Relaxed point defects in Bi25GaO39 (P1)

Each is one defect in a periodic cell, named by the atoms that it adds and removes. Nearby atoms may have rearranged, and its site needn't be the most stable one. Unless it was free, the lattice is the bulk crystal's, which may come from another functional.

Ga in place of one O atom (Bi50Ga3O77, charge -3), loosely relaxed in r2SCAN:
130
Lattice="5.8834 8.3751 -0.0435 -0.0551 -0.1113 14.4032 11.8738 -8.4219 0.0035" pbc="T T T"
Bi 8.874 -0.01 0.025
Bi 5.921 8.337 0.025
Bi 10.932 3.143 0.137
Bi 13.844 -5.243 0.187
Bi 13.903 -1.458 0.267
Bi 5.04 -1.399 0.264
O 11.718 -5.816 0.449
O 8.778 2.655 0.464
O 9.901 -3.453 1.329
Ga 8.028 -3.353 1.307
O 13.39 -3.388 1.267
O 7.437 -1.567 1.281
O 6.239 1.809 1.321
O 6.942 4.953 1.342
O 10.559 5.038 1.32
O 9.189 -6.52 1.377
O 16.365 -1.633 1.36
Ga 5.064 5.003 1.354
O 4.502 -0.68 2.145
O 13.375 -0.65 2.119
Bi 10.811 -5.418 2.295
Bi 7.802 2.982 2.28
Bi 13.151 1.536 2.424
Bi 4.256 1.565 2.438
Bi 10.904 -1.413 2.504
Bi 2.093 -1.45 2.725
O 7.335 -4.198 2.828
O 4.461 4.103 2.878
O 11.593 -7.558 2.974
O 13.648 -5.625 2.963
O 8.642 0.91 3.019
O 10.45 2.952 3.17
Bi 14.006 -3.51 3.533
Bi 5.246 -3.448 3.463
Bi 16.172 -0.709 3.574
Bi 7.29 -0.586 3.571
O 11.778 -2.78 3.771
O 9.113 -1.742 3.829
O 11.556 0.272 3.886
O 8.842 5.494 3.927
O 2.844 0.234 3.982
O 14.51 1.433 4.028
O 5.6 1.518 4.07
O 6.175 6.614 4.066
Bi 1.249 1.542 4.66
Bi 10.156 1.552 4.729
Bi 5.851 4.515 4.863
Bi 9.045 -3.662 4.963
Ga 12.502 -4.299 5.773
O 7.184 -2.993 5.778
O 7.415 0.087 5.766
O 16.172 0.063 5.826
O 12.046 2.322 5.812
O 4.161 5.343 5.788
Bi 4.894 0.927 6.022
O 3.096 2.159 5.977
O 10.161 4.319 6.024
Bi 13.88 1.056 6.057
Bi 11.895 -1.861 6.348
Bi 8.997 6.063 6.265
O 9.798 -2.371 6.551
O 7.222 5.023 6.618
O 8.86 -5.496 6.787
O 5.772 2.663 6.795
Bi 11.866 3.994 7.221
Bi 7.72 -1.282 7.323
Bi 16.529 -1.345 7.342
Bi 2.817 3.938 7.353
Bi 7.834 2.645 7.471
Bi 10.928 -5.908 7.563
O 5.605 -1.851 7.707
O 14.492 -1.754 7.728
Bi 1.944 0.41 8.327
Bi 10.81 0.573 8.363
O 7.545 0.746 8.548
O 11.842 -2.026 8.583
O 10.393 2.666 8.58
O 8.957 5.99 8.555
O 13.302 -6.017 8.695
O 16.297 0.496 8.681
O 3.972 0.665 8.719
O 12.858 0.812 8.734
O 10.436 -4.863 9.335
O 7.308 3.384 9.356
Bi 4.857 -1.534 9.667
Bi 13.725 -1.513 9.696
Bi 7.092 5.522 9.734
Bi 10.063 -2.761 9.755
Bi 4.79 2.614 9.888
Bi 13.733 2.629 9.944
O 14.256 -3.596 10.052
O 1.356 -0.238 10.234
O 5.616 -3.53 10.279
O 10.209 -0.028 10.291
O 7.287 -1.367 10.448
O 16.121 -1.536 10.536
Bi 16.768 0.427 10.807
Bi 7.829 0.623 10.757
Bi 10.144 3.411 10.913
Bi 13.034 -5.025 10.951
O 5.67 1.166 11.16
O 14.653 1.214 11.176
O 11.511 -2.836 11.259
O 3.11 2.359 11.34
O 5.595 4.252 11.317
O 8.526 5.42 11.255
O 8.653 -4.047 11.353
O 12.076 2.355 11.371
Bi 11.809 0.245 12.128
Bi 2.931 0.257 12.122
Bi 7.244 -2.809 12.288
Bi 4.25 5.477 12.338
O 13.239 -4.094 12.969
O 9.108 -1.841 13.045
O 1.248 1.073 13.032
O 10.26 4.309 13.001
O 6.075 6.472 13.041
O 10.181 1.138 13.07
O 7.153 0.208 13.211
Bi 10.83 -3.29 13.332
O 16.025 0.147 13.287
Bi 7.85 5.055 13.36
Bi 5.885 2.04 13.516
Bi 8.922 -6.353 13.56
O 4.231 0.817 13.896
O 13.136 0.818 13.888
O 2.832 -1.53 14.045
O 11.723 -1.516 14.018
O 7.359 -4.33 14.169
O 4.4 4.017 14.227

Ga in place of one O atom (Bi50Ga3O77, charge +2, atomic moments summing to 0.8 μB), loosely relaxed in r2SCAN:
130
Lattice="5.8834 8.3751 -0.0435 -0.0551 -0.1113 14.4032 11.8738 -8.4219 0.0035" pbc="T T T"
Bi 0.041 -0.007 0.024
Bi 8.877 0.02 0.007
Bi 13.882 -5.279 0.113
Bi 10.877 3.161 0.142
Bi 4.987 -1.389 0.243
Bi 13.878 -1.448 0.221
O 11.75 -5.81 0.482
O 8.727 2.629 0.452
Ga 8.015 -3.365 1.295
O 16.338 -1.575 1.346
O 6.179 1.813 1.323
O 15.073 1.765 1.329
Ga 5.004 5.05 1.308
O 10.467 5.048 1.296
O 9.904 -3.463 1.39
O 13.513 -3.397 1.357
O 7.546 -1.553 1.371
O 6.866 4.931 1.455
O 13.276 -0.744 2.112
O 4.508 -0.696 2.166
Bi 10.814 -5.474 2.311
Bi 10.867 -1.527 2.326
Bi 7.77 2.939 2.285
Bi 4.261 1.458 2.401
Bi 13.127 1.455 2.38
Bi 7.846 6.844 2.662
O 7.252 -4.196 2.792
O 4.251 4.218 2.814
O 11.643 -7.571 3.049
O 8.655 0.817 3.015
O 10.44 2.93 3.109
O 13.318 -5.457 3.275
Bi 14.089 -3.5 3.412
Bi 5.131 -3.433 3.431
Bi 7.332 -0.695 3.562
Bi 16.16 -0.681 3.557
O 11.741 -2.806 3.788
O 11.485 0.183 3.91
O 8.749 5.441 3.919
O 2.699 0.219 4.003
O 5.627 1.423 4.003
O 14.453 1.383 4.023
O 9.186 -1.899 4.078
O 6.135 6.638 4.112
Bi 10.119 1.586 4.687
Bi 8.68 -4.07 4.843
Bi 1.229 1.472 4.752
Bi 5.873 4.534 4.901
Bi 11.097 -1.765 5.568
O 7.1 -3.108 5.816
O 7.199 0.075 5.825
O 16.103 0.078 5.798
O 3.088 2.329 5.815
O 12.03 2.259 5.805
O 4.206 5.338 5.899
Bi 4.955 0.892 5.971
Bi 13.811 0.857 6.017
O 10.093 4.269 6.019
Bi 8.984 6.048 6.255
O 10.14 -3.461 6.427
O 7.187 5.031 6.612
O 5.744 2.68 6.743
O 8.754 -5.747 6.821
Ga 13.156 -2.702 7.163
Bi 11.787 3.91 7.224
Bi 7.657 -1.256 7.38
Bi 16.612 -1.211 7.364
Bi 3.198 3.778 7.37
Bi 10.85 -5.676 7.451
Bi 7.848 2.625 7.471
O 5.651 -1.796 7.74
O 14.549 -1.512 7.868
Bi 1.968 0.507 8.335
Bi 10.88 0.486 8.354
O 10.721 -7.609 8.532
O 13.413 -5.86 8.542
O 7.549 0.693 8.531
O 10.315 2.518 8.528
O 8.996 5.951 8.526
O 12.085 -2.217 8.624
O 4.002 0.717 8.719
O 12.899 0.761 8.8
O 10.385 -4.919 9.332
O 7.306 3.37 9.349
Bi 4.85 -1.557 9.7
Bi 7.124 5.522 9.708
Bi 10.128 -2.801 9.764
Bi 13.869 -1.389 9.937
Bi 13.709 2.655 9.914
Bi 4.867 2.616 9.959
O 5.607 -3.562 10.237
O 14.481 -3.49 10.162
O 1.371 -0.12 10.238
O 10.247 -0.107 10.258
O 7.299 -1.404 10.375
O 16.159 -1.328 10.357
Bi 7.868 0.568 10.75
Bi 10.953 -7.756 10.782
Bi 13.159 -4.922 10.915
Bi 10.129 3.414 10.933
O 14.668 1.224 11.095
O 5.717 1.155 11.187
O 8.556 5.441 11.236
O 8.712 -4.012 11.315
O 11.557 -2.859 11.287
O 5.677 4.302 11.318
O 12.072 2.342 11.379
O 3.175 2.401 11.394
Bi 2.932 0.282 12.116
Bi 11.753 0.272 12.108
Bi 7.272 -2.815 12.269
Bi 4.308 5.533 12.309
O 13.234 -4.075 12.999
O 9.119 -1.828 13.022
O 1.271 1.154 13.04
O 10.13 1.177 13.031
O 10.236 4.323 12.986
O 6.131 6.528 13
O 7.143 0.189 13.216
O 16.07 0.173 13.177
Bi 10.781 -3.333 13.299
Bi 7.863 5.077 13.308
Bi 8.902 -6.406 13.549
Bi 5.902 2.021 13.51
O 13.138 0.726 13.903
O 4.23 0.816 13.923
O 2.827 -1.503 14.036
O 7.375 -4.305 14.147
O 4.373 4.119 14.142
O 11.669 -1.626 14.173

Ga in place of one O atom (Bi50Ga3O77, charge +4, atomic moments summing to 0.7 μB), loosely relaxed in r2SCAN:
130
Lattice="5.8834 8.3751 -0.0435 -0.0551 -0.1113 14.4032 11.8738 -8.4219 0.0035" pbc="T T T"
Bi 5.922 8.281 -0.01
Bi 13.86 -5.252 0.09
Bi 8.804 0.114 0.144
Bi 4.982 -1.28 0.242
Bi 11.011 3.321 0.186
Bi 13.971 -1.44 0.347
O 11.683 -5.686 0.434
O 8.815 2.661 0.397
O 9.948 -3.429 1.27
O 13.499 -3.363 1.319
Ga 8.076 -3.211 1.27
O 6.202 1.867 1.313
O 6.885 4.946 1.338
Ga 5.008 5.019 1.301
O 4.685 -3.284 1.355
O 16.34 -1.608 1.353
O 7.572 -1.394 1.352
O 15.114 1.783 1.359
O 13.369 -0.663 2.205
O 4.479 -0.635 2.163
Bi 7.85 3.016 2.228
Bi 10.848 -5.442 2.333
Bi 13.183 1.525 2.433
Bi 4.262 1.556 2.425
Bi 2.011 -1.43 2.72
O 7.386 -4.025 2.815
Bi 10.924 -1.375 2.759
O 4.315 4.207 2.848
O 11.658 -7.534 3.019
O 8.698 0.888 2.981
O 13.382 -5.46 3.133
O 10.512 2.98 3.116
Bi 14.023 -3.477 3.456
Bi 5.21 -3.396 3.482
Bi 16.179 -0.631 3.589
Bi 7.309 -0.543 3.603
O 8.802 5.494 3.883
O 11.768 -2.866 3.961
O 2.699 0.266 4.014
O 5.632 1.497 4.016
O 9.163 -1.707 4.144
O 11.605 0.281 4.06
O 14.523 1.497 4.056
O 6.155 6.641 4.099
Bi 1.253 1.6 4.736
Bi 8.855 -3.783 4.815
Bi 10.177 1.667 4.751
Bi 5.824 4.523 4.759
O 3.145 2.344 5.737
O 12.084 2.423 5.705
O 4.162 5.352 5.744
O 7.187 -2.981 5.805
O 16.116 0.126 5.82
O 7.245 0.234 5.81
O 13.139 -4.107 5.95
Bi 4.87 0.932 5.96
Bi 13.719 0.926 5.97
O 10.158 4.338 5.979
Bi 8.926 6.043 6.174
Bi 11.97 -2.369 6.282
O 7.203 4.929 6.567
O 10.192 -3.42 6.664
O 5.638 2.706 6.798
O 8.671 -5.768 6.966
Bi 2.963 3.974 7.157
Bi 11.871 4.011 7.184
Bi 16.56 -1.297 7.286
Bi 7.687 -1.156 7.299
Bi 10.753 -5.898 7.431
Bi 7.71 2.676 7.379
O 5.687 -1.756 7.692
O 14.544 -1.835 7.678
Bi 1.865 0.485 8.294
Bi 10.761 0.529 8.504
O 16.444 0.612 8.544
O 10.434 2.591 8.55
O 8.943 6.008 8.518
O 13.424 -5.886 8.599
O 12.068 -2.679 8.578
O 3.922 0.633 8.642
O 7.405 0.721 8.552
O 12.811 0.59 8.828
O 7.226 3.349 9.327
O 10.35 -5.127 9.394
Bi 10.055 -3.032 9.354
Bi 4.712 -1.439 9.548
Bi 13.761 -1.639 9.633
Bi 7.057 5.506 9.74
Bi 13.72 2.633 9.921
Bi 4.694 2.663 9.859
O 14.52 -3.646 10.235
O 5.656 -3.426 10.234
O 1.317 -0.141 10.217
O 16.134 -1.469 10.416
O 8.096 -1.099 10.702
Bi 16.756 0.493 10.746
Bi 7.7 1.045 10.689
Bi 13.163 -5.111 10.857
Bi 10.187 3.534 10.896
O 5.615 1.154 11.046
O 10.964 -2.274 11.204
O 14.587 1.215 11.217
O 8.51 5.441 11.24
O 8.579 -4.059 11.26
O 5.567 4.247 11.266
O 3.119 2.285 11.362
O 12.079 2.419 11.44
Ga 9.613 -1.135 11.76
Bi 2.863 0.183 12.136
Bi 12.293 0.335 12.132
Bi 4.192 5.512 12.226
Bi 7.126 -2.94 12.278
O 10.127 0.504 12.454
O 13.203 -4.095 12.927
O 1.216 1.102 13.019
O 10.328 4.384 12.967
O 6.082 6.476 12.996
O 7.175 0.34 13.222
O 8.991 -1.985 13.304
O 16.025 0.165 13.259
Bi 7.829 5.078 13.349
Bi 9.086 -6.336 13.624
Bi 10.919 -3.341 13.57
Bi 5.813 2.105 13.557
O 4.193 0.81 13.903
O 11.806 -1.51 14.032
O 13.152 0.962 13.96
O 2.804 -1.499 14.06
O 7.253 -4.179 14.189
O 4.308 4.03 14.188

Ga in place of one O atom (Bi50Ga3O77, charge -2, atomic moments summing to 0.7 μB), loosely relaxed in r2SCAN:
130
Lattice="5.8834 8.3751 -0.0435 -0.0551 -0.1113 14.4032 11.8738 -8.4219 0.0035" pbc="T T T"
Bi 8.874 -0.035 0.033
Bi 5.915 8.336 0.003
Bi 13.902 -5.311 0.137
Bi 10.905 3.114 0.149
Bi 5.011 -1.452 0.25
Bi 13.955 -1.401 0.267
O 11.762 -5.751 0.454
O 8.776 2.61 0.47
Ga 8.042 -3.374 1.348
O 13.679 -3.396 1.263
O 7.471 -1.589 1.308
O 16.392 -1.629 1.329
O 6.243 1.775 1.282
O 6.959 4.919 1.338
Ga 5.087 5.008 1.268
O 10.547 5.008 1.334
O 9.197 -6.533 1.377
O 9.916 -3.453 1.406
O 4.524 -0.732 2.144
O 13.437 -0.662 2.149
Bi 10.838 -5.437 2.31
Bi 7.779 2.934 2.275
Bi 4.286 1.475 2.404
Bi 13.164 1.511 2.443
Bi 10.938 -1.492 2.586
Bi 2.084 -1.471 2.732
O 4.458 4.082 2.764
O 13.671 -5.666 2.914
O 7.334 -4.196 2.876
O 11.645 -7.559 2.999
O 8.671 0.836 3.011
O 10.453 2.908 3.181
Bi 14.244 -3.603 3.377
Bi 5.205 -3.475 3.482
Bi 7.331 -0.661 3.6
Bi 16.194 -0.672 3.617
O 11.96 -2.953 3.678
O 8.806 5.461 3.943
O 9.195 -1.798 3.975
O 2.873 0.195 3.983
O 11.596 0.22 3.967
O 5.684 1.439 4
O 14.504 1.448 4.062
O 6.192 6.649 4.088
Bi 1.298 1.541 4.655
Bi 10.139 1.5 4.727
Bi 5.944 4.56 4.912
Bi 8.924 -3.766 5.033
Ga 12.116 -4.246 5.256
O 7.081 -2.989 5.818
O 7.378 0.085 5.783
O 16.207 0.103 5.821
O 3.203 2.326 5.752
O 4.207 5.403 5.773
O 11.993 2.288 5.877
Bi 4.944 0.986 5.976
Bi 13.792 0.99 6.063
O 10.103 4.312 6.078
Bi 3.149 -2.26 6.338
Bi 11.754 -1.956 6.534
O 7.196 5.138 6.626
O 5.83 2.732 6.722
O 9.677 -2.545 6.761
O 8.748 -5.591 6.874
Bi 14.624 -4.39 7.1
Bi 16.553 -1.299 7.344
Bi 11.827 4.003 7.252
Bi 7.668 -1.276 7.364
Bi 7.879 2.684 7.501
Bi 10.843 -5.832 7.622
O 5.55 -1.837 7.735
O 14.507 -1.678 7.727
Bi 1.909 0.495 8.304
Bi 10.752 0.611 8.373
O 13.237 -5.904 8.523
O 16.398 0.644 8.596
O 7.576 0.787 8.555
O 10.332 2.687 8.631
O 8.94 6.002 8.556
O 11.945 -2.409 8.652
O 3.942 0.735 8.689
O 12.808 0.777 8.734
O 10.269 -4.939 9.44
O 7.274 3.441 9.35
Bi 4.818 -1.525 9.699
Bi 13.757 -1.503 9.709
Bi 7.073 5.569 9.739
Bi 10.049 -2.785 9.836
Bi 4.771 2.667 9.836
Bi 13.682 2.655 9.938
O 14.43 -3.528 10.229
O 1.341 -0.105 10.226
O 5.579 -3.507 10.314
O 10.231 -0.107 10.285
O 7.256 -1.363 10.456
O 16.101 -1.403 10.465
Bi 16.733 0.548 10.835
Bi 7.813 0.625 10.776
Bi 13.073 -4.945 10.938
Bi 10.106 3.44 10.961
O 5.676 1.211 11.108
O 14.598 1.214 11.147
O 11.527 -2.885 11.32
O 3.116 2.367 11.311
O 5.587 4.315 11.264
O 8.521 5.477 11.258
O 8.604 -4.06 11.37
O 12.026 2.347 11.387
Bi 2.918 0.283 12.077
Bi 11.797 0.257 12.123
Bi 7.246 -2.788 12.325
Bi 4.224 5.512 12.284
O 13.247 -4.119 12.98
O 9.136 -1.861 13.043
O 1.249 1.105 13.017
O 10.26 4.323 13.032
O 6.088 6.505 13.013
O 10.164 1.127 13.074
O 7.158 0.168 13.195
O 16.046 0.188 13.231
Bi 10.856 -3.312 13.392
Bi 7.815 5.077 13.35
Bi 5.897 2.023 13.48
Bi 8.882 -6.31 13.582
O 4.232 0.817 13.868
O 13.122 0.823 13.904
O 11.746 -1.562 14.123
O 2.817 -1.534 14.079
O 4.463 4.036 14.117
O 7.404 -4.348 14.198

Ga in place of one O atom (Bi50Ga3O77, charge -4, atomic moments summing to 0.6 μB), loosely relaxed in r2SCAN:
130
Lattice="5.8834 8.3751 -0.0435 -0.0551 -0.1113 14.4032 11.8738 -8.4219 0.0035" pbc="T T T"
Bi 8.874 -0.004 0.028
Bi 5.919 8.336 0.039
Bi 10.928 3.138 0.137
Bi 13.842 -5.246 0.195
Bi 13.904 -1.456 0.265
Bi 5.039 -1.401 0.266
O 11.712 -5.81 0.437
O 8.778 2.658 0.462
O 9.904 -3.456 1.333
Ga 8.033 -3.354 1.318
O 13.413 -3.385 1.275
O 7.433 -1.572 1.286
O 6.234 1.814 1.323
O 6.941 4.95 1.346
O 10.562 5.036 1.321
O 9.183 -6.513 1.378
O 16.36 -1.639 1.355
Ga 5.064 5 1.351
O 4.503 -0.68 2.146
O 13.378 -0.644 2.117
Bi 10.815 -5.421 2.299
Bi 7.799 2.983 2.284
Bi 13.151 1.533 2.428
Bi 4.247 1.561 2.44
Bi 10.908 -1.417 2.508
Bi 2.09 -1.448 2.741
O 7.335 -4.203 2.833
O 13.647 -5.637 2.948
O 4.453 4.098 2.869
O 11.593 -7.567 2.959
O 8.634 0.904 3.016
O 10.451 2.942 3.165
Bi 5.251 -3.459 3.468
Bi 14.022 -3.496 3.541
Bi 16.15 -0.714 3.579
Bi 7.289 -0.599 3.572
O 11.772 -2.784 3.777
O 9.106 -1.758 3.811
O 11.551 0.27 3.883
O 8.836 5.479 3.924
O 2.866 0.205 4.012
O 14.521 1.426 4.025
O 5.598 1.528 4.071
O 6.166 6.602 4.064
Bi 1.242 1.538 4.653
Bi 10.146 1.544 4.731
Bi 5.852 4.503 4.86
Bi 9.065 -3.666 4.98
Ga 12.475 -4.297 5.721
O 7.178 -2.999 5.774
O 7.419 0.084 5.771
O 16.198 0.079 5.827
O 12.043 2.311 5.808
O 4.154 5.34 5.78
Bi 4.888 0.925 6.02
O 3.095 2.154 5.985
O 10.158 4.305 6.028
Bi 13.882 1.034 6.051
Bi 11.938 -1.82 6.333
Bi 9.005 6.06 6.26
O 9.801 -2.331 6.525
O 7.221 5.025 6.612
O 8.853 -5.503 6.795
O 5.778 2.657 6.798
Bi 11.875 3.982 7.213
Bi 7.729 -1.297 7.319
Bi 16.519 -1.35 7.335
Bi 2.81 3.944 7.339
Bi 7.839 2.642 7.465
Bi 10.938 -5.896 7.551
O 5.601 -1.855 7.704
O 14.474 -1.735 7.708
Bi 1.928 0.424 8.315
Bi 10.804 0.556 8.367
O 11.838 -1.998 8.591
O 7.554 0.745 8.551
O 10.39 2.661 8.576
O 8.955 5.99 8.553
O 13.295 -6.01 8.712
O 16.321 0.502 8.677
O 3.963 0.666 8.718
O 12.851 0.812 8.746
O 10.434 -4.869 9.363
O 7.309 3.389 9.35
Bi 4.857 -1.532 9.664
Bi 13.731 -1.493 9.7
Bi 7.09 5.527 9.727
Bi 10.072 -2.766 9.755
Bi 4.775 2.625 9.876
Bi 13.744 2.635 9.941
O 14.252 -3.583 10.057
O 1.363 -0.228 10.234
O 5.62 -3.527 10.282
O 10.204 -0.023 10.314
O 16.135 -1.531 10.539
O 7.283 -1.364 10.456
Bi 16.774 0.436 10.807
Bi 7.828 0.627 10.757
Bi 13.028 -5.016 10.948
Bi 10.153 3.408 10.908
O 5.665 1.176 11.15
O 14.654 1.212 11.174
O 11.512 -2.82 11.27
O 3.106 2.359 11.338
O 5.594 4.254 11.311
O 8.523 5.429 11.253
O 8.653 -4.045 11.366
O 12.077 2.35 11.368
Bi 11.805 0.238 12.121
Bi 2.928 0.257 12.11
Bi 7.242 -2.807 12.299
Bi 4.247 5.48 12.339
O 13.237 -4.091 12.976
O 1.248 1.068 13.036
O 10.271 4.312 12.996
O 9.105 -1.842 13.056
O 10.176 1.143 13.08
O 6.075 6.467 13.052
O 7.144 0.199 13.219
Bi 10.828 -3.291 13.334
O 16.027 0.146 13.292
Bi 7.853 5.056 13.354
Bi 5.887 2.038 13.513
Bi 8.924 -6.354 13.564
O 4.232 0.818 13.891
O 13.135 0.816 13.888
O 2.834 -1.532 14.047
O 11.718 -1.517 14.027
O 7.366 -4.324 14.175
O 4.411 4.02 14.217

Ga in place of one Bi atom (Bi49Ga3O78, charge -2), relaxed in r2SCAN:
130
Lattice="5.8834 8.3751 -0.0435 -0.0551 -0.1113 14.4032 11.8738 -8.4219 0.0035" pbc="T T T"
Bi 8.901 -0.026 0.011
Bi 5.914 8.347 -0.009
Bi 13.876 -5.269 0.094
Bi 10.892 3.18 0.138
Bi 4.93 -1.364 0.255
Bi 13.883 -1.418 0.273
O 11.746 -5.819 0.492
O 8.742 2.63 0.457
Ga 8.014 -3.357 1.347
O 13.525 -3.393 1.329
O 6.145 1.849 1.33
O 15.074 1.78 1.339
Ga 5.003 5.031 1.293
O 10.48 5.045 1.326
O 16.36 -1.59 1.364
O 7.521 -1.543 1.378
O 6.876 4.941 1.385
O 9.89 -3.474 1.469
O 4.442 -0.655 2.166
O 13.34 -0.687 2.155
Bi 10.827 -5.484 2.334
Bi 7.768 2.977 2.264
Bi 13.151 1.508 2.418
Bi 4.244 1.532 2.473
Bi 10.84 -1.503 2.707
Bi 7.855 6.924 2.703
O 4.312 4.186 2.823
O 7.28 -4.19 2.864
O 11.658 -7.585 3.098
O 8.639 0.859 3.053
O 13.392 -5.507 3.209
O 10.418 2.945 3.171
Bi 14.046 -3.534 3.442
Bi 5.119 -3.422 3.486
Bi 16.173 -0.675 3.608
Bi 7.282 -0.626 3.608
O 11.773 -2.906 3.945
O 8.763 5.497 3.914
O 11.542 0.232 4.015
O 14.484 1.455 4.041
O 9.136 -1.757 4.148
O 2.695 0.219 4.095
O 5.599 1.441 4.066
O 6.135 6.602 4.114
Bi 10.125 1.575 4.747
Bi 8.877 -3.874 4.91
Bi 1.291 1.552 4.89
Bi 5.84 4.517 4.889
O 3.208 2.466 5.694
O 7.22 0.124 5.819
O 16.168 0.138 5.806
O 4.203 5.388 5.832
O 7.2 -3.05 5.858
O 12.015 2.3 5.86
Bi 13.836 0.951 6.047
O 10.132 4.394 5.992
O 13.112 -4.052 6.064
Bi 4.825 0.961 6.079
Bi 11.982 -2.288 6.258
Bi 3.022 -2.192 6.391
O 10.205 -3.322 6.623
O 7.167 5.037 6.636
O 8.795 -5.654 6.81
O 5.718 2.703 6.852
Bi 11.783 3.999 7.22
Bi 2.928 3.982 7.267
Bi 7.701 -1.198 7.354
Bi 16.682 -1.184 7.356
Bi 10.921 -5.794 7.53
Bi 7.824 2.698 7.467
O 14.609 -1.775 7.712
O 5.685 -1.708 7.724
Bi 10.833 0.537 8.294
Ga 1.974 0.61 8.37
O 13.365 -5.891 8.525
O 12.007 -2.363 8.541
O 7.591 0.745 8.534
O 10.338 2.566 8.543
O 9.097 5.775 8.546
O 16.276 0.722 8.552
O 3.913 0.713 8.677
O 12.871 0.733 8.689
O 10.392 -4.968 9.384
O 7.303 3.413 9.352
Bi 4.821 -1.456 9.647
Bi 13.784 -1.512 9.633
Bi 10.133 -2.823 9.703
Bi 7.136 5.592 9.67
Bi 4.789 2.572 9.844
Bi 13.745 2.633 9.918
O 1.354 -0.054 10.126
O 14.466 -3.551 10.162
O 10.243 -0.114 10.189
O 5.621 -3.478 10.275
O 7.281 -1.351 10.408
O 16.203 -1.418 10.38
Bi 10.96 -7.836 10.748
Bi 13.121 -5.007 10.812
Bi 7.881 0.612 10.753
Bi 10.145 3.473 10.896
O 5.728 1.195 11.106
O 14.637 1.228 11.168
O 8.639 -4.047 11.311
O 11.522 -2.883 11.26
O 3.142 2.349 11.333
O 12.044 2.358 11.327
O 5.627 4.319 11.252
O 8.512 5.535 11.253
Bi 2.815 0.249 11.979
Bi 11.809 0.269 12.097
Bi 4.243 5.54 12.205
Bi 7.243 -2.806 12.257
O 13.201 -4.119 12.961
O 9.111 -1.844 13.017
O 1.216 1.12 12.995
O 10.166 1.137 13.032
O 10.229 4.329 12.985
O 6.08 6.519 12.995
O 7.165 0.212 13.218
O 16.04 0.166 13.226
Bi 10.832 -3.301 13.31
Bi 7.794 5.079 13.299
Bi 8.931 -6.377 13.543
Bi 5.846 2.011 13.494
O 4.208 0.772 13.851
O 13.135 0.796 13.875
O 11.717 -1.542 14.031
O 2.771 -1.533 14.073
O 4.348 4.081 14.144
O 7.345 -4.29 14.191

Ga in place of one Bi atom (Bi49Ga3O78, charge -1, atomic moments summing to 0.6 μB), loosely relaxed in r2SCAN:
130
Lattice="5.8834 8.3751 -0.0435 -0.0551 -0.1113 14.4032 11.8738 -8.4219 0.0035" pbc="T T T"
Bi 0.027 -0.019 0.032
Bi 8.897 -0.018 0.01
Bi 13.88 -5.262 0.119
Bi 10.89 3.168 0.135
Bi 4.96 -1.377 0.275
Bi 13.883 -1.405 0.265
O 8.738 2.631 0.449
O 11.742 -5.802 0.482
Ga 8.005 -3.357 1.339
O 13.513 -3.38 1.324
O 6.156 1.845 1.326
O 15.072 1.783 1.333
Ga 5.009 5.043 1.291
O 10.488 5.045 1.326
O 9.881 -3.472 1.447
O 16.359 -1.58 1.356
O 7.504 -1.548 1.373
O 6.883 4.942 1.388
O 4.45 -0.651 2.172
O 13.344 -0.691 2.157
Bi 10.81 -5.459 2.316
Bi 7.774 2.977 2.264
Bi 13.145 1.498 2.416
Bi 4.254 1.541 2.463
Bi 10.842 -1.501 2.702
Bi 7.866 6.93 2.709
O 4.305 4.201 2.818
O 7.281 -4.189 2.86
O 8.646 0.849 3.033
O 11.664 -7.564 3.099
O 13.401 -5.485 3.191
O 10.415 2.941 3.164
Bi 14.049 -3.501 3.429
Bi 5.139 -3.435 3.482
Bi 16.179 -0.658 3.606
Bi 7.283 -0.629 3.596
O 11.77 -2.911 3.935
O 8.773 5.51 3.937
O 11.542 0.228 4.008
O 14.479 1.454 4.038
O 9.133 -1.765 4.137
O 2.691 0.243 4.076
O 5.614 1.457 4.053
O 6.138 6.617 4.119
Bi 10.113 1.564 4.735
Bi 1.283 1.59 4.835
Bi 8.866 -3.877 4.892
Bi 5.854 4.528 4.882
O 3.208 2.448 5.693
O 7.189 -3.056 5.844
O 7.22 0.123 5.815
O 16.144 0.128 5.809
O 12.002 2.294 5.844
O 4.206 5.377 5.845
O 13.124 -4.056 6.042
Bi 13.814 0.938 6.037
O 10.138 4.38 5.997
Bi 4.85 0.96 6.055
Bi 11.973 -2.302 6.251
Bi 8.943 6.135 6.326
O 10.202 -3.348 6.614
O 7.185 5.029 6.623
O 8.755 -5.661 6.816
O 5.722 2.706 6.839
Bi 2.946 3.974 7.236
Bi 11.805 3.974 7.219
Bi 7.694 -1.209 7.346
Bi 16.635 -1.189 7.367
Bi 10.876 -5.777 7.513
Bi 7.819 2.684 7.472
O 14.603 -1.783 7.718
O 5.681 -1.737 7.726
Bi 10.832 0.533 8.307
O 13.328 -5.916 8.487
O 11.999 -2.376 8.536
O 7.578 0.732 8.535
O 16.284 0.721 8.541
O 10.345 2.564 8.547
O 9.083 5.783 8.541
Ga 2.057 0.729 8.591
O 3.922 0.716 8.629
O 12.87 0.727 8.687
O 10.363 -4.975 9.38
O 7.288 3.406 9.356
Bi 13.762 -1.525 9.641
Bi 10.127 -2.829 9.711
Bi 4.835 -1.498 9.659
Bi 7.151 5.593 9.671
Bi 4.826 2.631 9.879
Bi 13.729 2.632 9.918
O 1.359 -0.104 10.116
O 14.456 -3.555 10.177
O 10.242 -0.126 10.198
O 5.615 -3.5 10.266
O 7.263 -1.365 10.411
O 16.183 -1.414 10.379
Bi 10.915 -7.825 10.751
Bi 7.875 0.597 10.752
Bi 13.108 -4.98 10.881
Bi 10.14 3.45 10.906
O 5.728 1.213 11.118
O 14.636 1.219 11.155
O 8.638 -4.057 11.319
O 11.528 -2.902 11.263
O 3.133 2.336 11.31
O 12.047 2.353 11.343
O 5.614 4.315 11.264
O 8.527 5.511 11.25
Bi 2.872 0.253 12.057
Bi 11.803 0.26 12.101
Bi 4.246 5.56 12.224
Bi 7.24 -2.819 12.265
O 13.22 -4.115 12.968
O 9.104 -1.845 13.017
O 1.243 1.131 13.016
O 10.16 1.139 13.03
O 10.238 4.326 12.986
O 6.092 6.525 12.994
O 7.159 0.215 13.22
O 16.046 0.175 13.21
Bi 10.815 -3.291 13.324
Bi 7.812 5.09 13.307
Bi 8.917 -6.371 13.546
Bi 5.871 2.03 13.5
O 4.216 0.8 13.854
O 13.132 0.789 13.88
O 11.711 -1.533 14.029
O 2.797 -1.517 14.064
O 4.352 4.089 14.144
O 7.348 -4.302 14.187
